Relaxed structures from a DFT study of cyclo[CH2CH2CH2CHCH] adsorbed on Ir(111)

They can include metastable forms and reference structures, such as a clean host or a free molecule. Learned potentials proposed many of the starting structures, and made any amorphous part.

A slab (C5H8Ir96), relaxed in rev-vdW-DF2 with the first 64 atoms held:
109
Lattice="10.9144 0 0 -5.4572 9.4522 0 0 0 30" pbc="T T F"
Ir 1.364 0.788 6
Ir 4.093 0.788 6
Ir 6.822 0.788 6
Ir 9.55 0.788 6
Ir 0 3.151 6
Ir 2.729 3.151 6
Ir 5.457 3.151 6
Ir 8.186 3.151 6
Ir -1.364 5.514 6
Ir 1.364 5.514 6
Ir 4.093 5.514 6
Ir 6.822 5.514 6
Ir -2.729 7.877 6
Ir 0 7.877 6
Ir 2.729 7.877 6
Ir 5.457 7.877 6
Ir 0 0 8.228
Ir 2.729 0 8.228
Ir 5.457 0 8.228
Ir 8.186 0 8.228
Ir -1.364 2.363 8.228
Ir 1.364 2.363 8.228
Ir 4.093 2.363 8.228
Ir 6.822 2.363 8.228
Ir -2.729 4.726 8.228
Ir 0 4.726 8.228
Ir 2.729 4.726 8.228
Ir 5.457 4.726 8.228
Ir -4.093 7.089 8.228
Ir -1.364 7.089 8.228
Ir 1.364 7.089 8.228
Ir 4.093 7.089 8.228
Ir 0 1.575 10.456
Ir 2.729 1.575 10.456
Ir 5.457 1.575 10.456
Ir 8.186 1.575 10.456
Ir -1.364 3.938 10.456
Ir 1.364 3.938 10.456
Ir 4.093 3.938 10.456
Ir 6.822 3.938 10.456
Ir -2.729 6.301 10.456
Ir 0 6.301 10.456
Ir 2.729 6.301 10.456
Ir 5.457 6.301 10.456
Ir -4.093 8.665 10.456
Ir -1.364 8.665 10.456
Ir 1.364 8.665 10.456
Ir 4.093 8.665 10.456
Ir 1.364 0.788 12.684
Ir 4.093 0.788 12.684
Ir 6.822 0.788 12.684
Ir 9.55 0.788 12.684
Ir 0 3.151 12.684
Ir 2.729 3.151 12.684
Ir 5.457 3.151 12.684
Ir 8.186 3.151 12.684
Ir -1.364 5.514 12.684
Ir 1.364 5.514 12.684
Ir 4.093 5.514 12.684
Ir 6.822 5.514 12.684
Ir -2.729 7.877 12.684
Ir 0 7.877 12.684
Ir 2.729 7.877 12.684
Ir 5.457 7.877 12.684
Ir 2.728 0 14.92
Ir 5.458 0 14.894
Ir 1.381 2.347 14.916
Ir 4.086 2.349 14.917
Ir -1.354 2.357 14.908
Ir 6.819 2.363 14.895
Ir -2.73 4.729 14.895
Ir 0.007 4.718 14.9
Ir 2.736 4.717 14.896
Ir 5.461 4.724 14.902
Ir -4.084 7.103 14.917
Ir -1.364 7.088 14.894
Ir 1.371 7.085 14.898
Ir 4.104 7.087 14.896
Ir -5.435 9.445 14.916
Ir 2.739 9.451 14.9
Ir -0.025 1.59 17.08
Ir 5.477 1.567 17.075
Ir 8.18 1.571 17.078
Ir -1.364 3.946 17.078
Ir 1.378 3.945 17.078
Ir 4.102 3.94 17.085
Ir 6.828 3.934 17.078
Ir -2.712 6.289 17.075
Ir 0.015 6.289 17.081
Ir 2.742 6.294 17.08
Ir 5.461 6.292 17.085
Ir -1.311 8.634 17.059
Ir 4.093 8.649 17.078
Ir 1.382 8.658 17.081
Ir 2.736 1.562 17.202
Ir -4.078 8.664 17.201
H -0.216 1.699 19.172
C 2.531 0.988 19.271
C -3.685 9.127 19.271
H 3.58 0.892 19.585
H -3.076 8.266 19.584
H 1.78 3.017 19.803
H 5.097 8.763 19.802
C 0.311 1.394 20.13
C 1.723 1.968 20.135
C -4.938 9.336 20.134
H -0.347 1.773 20.925
H 2.128 1.933 21.165
H -4.706 9.002 21.164

A slab (C5H8Ir96), relaxed in rev-vdW-DF2 with the first 64 atoms held:
109
Lattice="10.9144 0 0 -5.4572 9.4522 0 0 0 30" pbc="T T F"
Ir 1.364 0.788 6
Ir 4.093 0.788 6
Ir 6.822 0.788 6
Ir 9.55 0.788 6
Ir 0 3.151 6
Ir 2.729 3.151 6
Ir 5.457 3.151 6
Ir 8.186 3.151 6
Ir -1.364 5.514 6
Ir 1.364 5.514 6
Ir 4.093 5.514 6
Ir 6.822 5.514 6
Ir -2.729 7.877 6
Ir 0 7.877 6
Ir 2.729 7.877 6
Ir 5.457 7.877 6
Ir 0 0 8.228
Ir 2.729 0 8.228
Ir 5.457 0 8.228
Ir 8.186 0 8.228
Ir -1.364 2.363 8.228
Ir 1.364 2.363 8.228
Ir 4.093 2.363 8.228
Ir 6.822 2.363 8.228
Ir -2.729 4.726 8.228
Ir 0 4.726 8.228
Ir 2.729 4.726 8.228
Ir 5.457 4.726 8.228
Ir -4.093 7.089 8.228
Ir -1.364 7.089 8.228
Ir 1.364 7.089 8.228
Ir 4.093 7.089 8.228
Ir 0 1.575 10.456
Ir 2.729 1.575 10.456
Ir 5.457 1.575 10.456
Ir 8.186 1.575 10.456
Ir -1.364 3.938 10.456
Ir 1.364 3.938 10.456
Ir 4.093 3.938 10.456
Ir 6.822 3.938 10.456
Ir -2.729 6.301 10.456
Ir 0 6.301 10.456
Ir 2.729 6.301 10.456
Ir 5.457 6.301 10.456
Ir -4.093 8.665 10.456
Ir -1.364 8.665 10.456
Ir 1.364 8.665 10.456
Ir 4.093 8.665 10.456
Ir 1.364 0.788 12.684
Ir 4.093 0.788 12.684
Ir 6.822 0.788 12.684
Ir 9.55 0.788 12.684
Ir 0 3.151 12.684
Ir 2.729 3.151 12.684
Ir 5.457 3.151 12.684
Ir 8.186 3.151 12.684
Ir -1.364 5.514 12.684
Ir 1.364 5.514 12.684
Ir 4.093 5.514 12.684
Ir 6.822 5.514 12.684
Ir -2.729 7.877 12.684
Ir 0 7.877 12.684
Ir 2.729 7.877 12.684
Ir 5.457 7.877 12.684
Ir -1.357 2.366 14.902
Ir 1.366 2.367 14.902
Ir 4.097 2.361 14.898
Ir 6.827 2.36 14.896
Ir -2.715 4.725 14.898
Ir 0.006 4.75 14.934
Ir 2.727 4.728 14.892
Ir 5.461 4.723 14.896
Ir -4.085 7.087 14.901
Ir -1.348 7.078 14.914
Ir 1.351 7.077 14.924
Ir 4.09 7.085 14.902
Ir -2.721 9.445 14.903
Ir 0.006 9.441 14.894
Ir 2.732 9.445 14.896
Ir -5.454 9.451 14.893
Ir 0.015 1.559 17.079
Ir 2.744 1.565 17.082
Ir 5.473 1.572 17.079
Ir 8.198 1.565 17.087
Ir -1.367 3.919 17.081
Ir 1.392 3.908 17.072
Ir 4.107 3.929 17.083
Ir 6.826 3.927 17.078
Ir -2.738 6.291 17.07
Ir 2.767 6.293 17.07
Ir 5.471 6.292 17.082
Ir -4.087 8.66 17.082
Ir -1.357 8.677 17.069
Ir 1.38 8.681 17.069
Ir 4.109 8.659 17.079
Ir 0.02 6.295 17.383
H -1.294 3.97 19.297
C 0.719 6.103 19.459
C -0.53 6.799 19.456
H 1.669 6.634 19.574
H -0.58 7.886 19.565
H 1.093 3.929 19.677
H -2.579 5.982 19.686
C -0.971 4.547 20.204
C 0.547 4.765 20.155
C -1.579 5.954 20.157
H -1.305 3.947 21.062
H 0.962 4.869 21.175
H -1.7 6.364 21.178

A slab (C5H8Ir96), relaxed in rev-vdW-DF2 with the first 64 atoms held:
109
Lattice="10.9144 0 0 -5.4572 9.4522 0 0 0 30" pbc="T T F"
Ir 1.364 0.788 6
Ir 4.093 0.788 6
Ir 6.822 0.788 6
Ir 9.55 0.788 6
Ir 0 3.151 6
Ir 2.729 3.151 6
Ir 5.457 3.151 6
Ir 8.186 3.151 6
Ir -1.364 5.514 6
Ir 1.364 5.514 6
Ir 4.093 5.514 6
Ir 6.822 5.514 6
Ir -2.729 7.877 6
Ir 0 7.877 6
Ir 2.729 7.877 6
Ir 5.457 7.877 6
Ir 0 0 8.228
Ir 2.729 0 8.228
Ir 5.457 0 8.228
Ir 8.186 0 8.228
Ir -1.364 2.363 8.228
Ir 1.364 2.363 8.228
Ir 4.093 2.363 8.228
Ir 6.822 2.363 8.228
Ir -2.729 4.726 8.228
Ir 0 4.726 8.228
Ir 2.729 4.726 8.228
Ir 5.457 4.726 8.228
Ir -4.093 7.089 8.228
Ir -1.364 7.089 8.228
Ir 1.364 7.089 8.228
Ir 4.093 7.089 8.228
Ir 0 1.575 10.456
Ir 2.729 1.575 10.456
Ir 5.457 1.575 10.456
Ir 8.186 1.575 10.456
Ir -1.364 3.938 10.456
Ir 1.364 3.938 10.456
Ir 4.093 3.938 10.456
Ir 6.822 3.938 10.456
Ir -2.729 6.301 10.456
Ir 0 6.301 10.456
Ir 2.729 6.301 10.456
Ir 5.457 6.301 10.456
Ir -4.093 8.665 10.456
Ir -1.364 8.665 10.456
Ir 1.364 8.665 10.456
Ir 4.093 8.665 10.456
Ir 1.364 0.788 12.684
Ir 4.093 0.788 12.684
Ir 6.822 0.788 12.684
Ir 9.55 0.788 12.684
Ir 0 3.151 12.684
Ir 2.729 3.151 12.684
Ir 5.457 3.151 12.684
Ir 8.186 3.151 12.684
Ir -1.364 5.514 12.684
Ir 1.364 5.514 12.684
Ir 4.093 5.514 12.684
Ir 6.822 5.514 12.684
Ir -2.729 7.877 12.684
Ir 0 7.877 12.684
Ir 2.729 7.877 12.684
Ir 5.457 7.877 12.684
Ir 0.009 0.002 14.899
Ir 2.734 0.003 14.896
Ir 5.458 0.001 14.901
Ir 8.191 -0.001 14.896
Ir -1.354 2.365 14.899
Ir 1.376 2.377 14.91
Ir 4.094 2.378 14.908
Ir 6.821 2.364 14.899
Ir -2.724 4.721 14.91
Ir 0.016 4.72 14.916
Ir 2.732 4.714 14.925
Ir 5.449 4.715 14.913
Ir -1.36 7.079 14.901
Ir 1.368 7.081 14.897
Ir 4.097 7.079 14.897
Ir 6.823 7.077 14.899
Ir 2.741 1.528 17.057
Ir 0.005 1.563 17.079
Ir 5.476 1.561 17.081
Ir 8.198 1.567 17.081
Ir -1.356 3.924 17.086
Ir 6.84 3.925 17.085
Ir -2.72 6.293 17.083
Ir 0.006 6.302 17.077
Ir 2.737 6.334 17.064
Ir 5.471 6.299 17.076
Ir -4.081 8.65 17.082
Ir -1.351 8.65 17.081
Ir 1.375 8.666 17.078
Ir 4.11 8.665 17.082
Ir 1.38 3.931 17.211
Ir 4.105 3.93 17.204
C 1.996 3.891 19.263
C 3.516 3.861 19.261
H 1.563 2.941 19.616
H 3.911 2.886 19.589
H 4.176 5.93 19.597
H 1.471 6.003 19.563
C 3.989 5.004 20.173
C 1.583 5.072 20.153
H 4.926 4.757 20.692
H 0.619 4.897 20.654
C 2.783 5.231 21.103
H 2.806 6.211 21.603
H 2.754 4.452 21.883
